Relaxed surfaces of W24B24Al4Ge2Ba (P-42m)

Miller indices refer to the conventional cell with roughly a = 4.4 Å, c = 32.9 Å. A slab's termination, or an adsorbate's site, needn't be the most stable one. Unless it was free, the lattice is the bulk crystal's, which may come from another functional.

A (001) slab with Ba beyond the crystal's formula (Al4B24Ba2Ge2W24), relaxed in r2SCAN:
56
Lattice="4.4142 0 0 0 4.4142 0 0 0 48.8206" pbc="T T F"
Ba 0 0 8.281
Ge 2.207 2.207 9.474
Al 2.207 0 10.95
Al 0 2.207 10.95
W 0 0 12.615
W 2.207 2.207 12.651
B 2.207 0 13.317
B 0 2.207 13.317
B 1.107 1.107 14.343
B 3.308 3.308 14.343
W 3.317 1.097 15.069
W 1.097 3.317 15.069
W 1.107 1.107 16.835
W 3.307 3.307 16.835
B 3.313 1.101 17.541
B 1.101 3.313 17.541
B 2.207 0 18.592
B 0 2.207 18.592
W 0 0 19.283
W 2.207 2.207 19.282
W 2.207 0 21.076
W 0 2.207 21.076
B 0 0 21.771
B 2.207 2.207 21.771
B 3.311 1.103 22.82
B 1.103 3.311 22.82
W 1.104 1.104 23.512
W 3.311 3.311 23.512
W 3.311 1.104 25.309
W 1.104 3.311 25.309
B 1.103 1.103 26.001
B 3.311 3.311 26.001
B 0 0 27.049
B 2.207 2.207 27.049
W 2.207 0 27.745
W 0 2.207 27.745
W 0 0 29.538
W 2.207 2.207 29.538
B 2.207 0 30.229
B 0 2.207 30.229
B 1.101 1.101 31.279
B 3.313 3.313 31.279
W 3.307 1.107 31.986
W 1.107 3.307 31.986
W 1.097 1.097 33.752
W 3.317 3.317 33.752
B 3.308 1.107 34.477
B 1.107 3.308 34.477
B 2.207 0 35.504
B 0 2.207 35.504
W 0 0 36.206
W 2.207 2.207 36.17
Al 2.207 0 37.87
Al 0 2.207 37.87
Ge 2.207 2.207 39.347
Ba 0 0 40.539
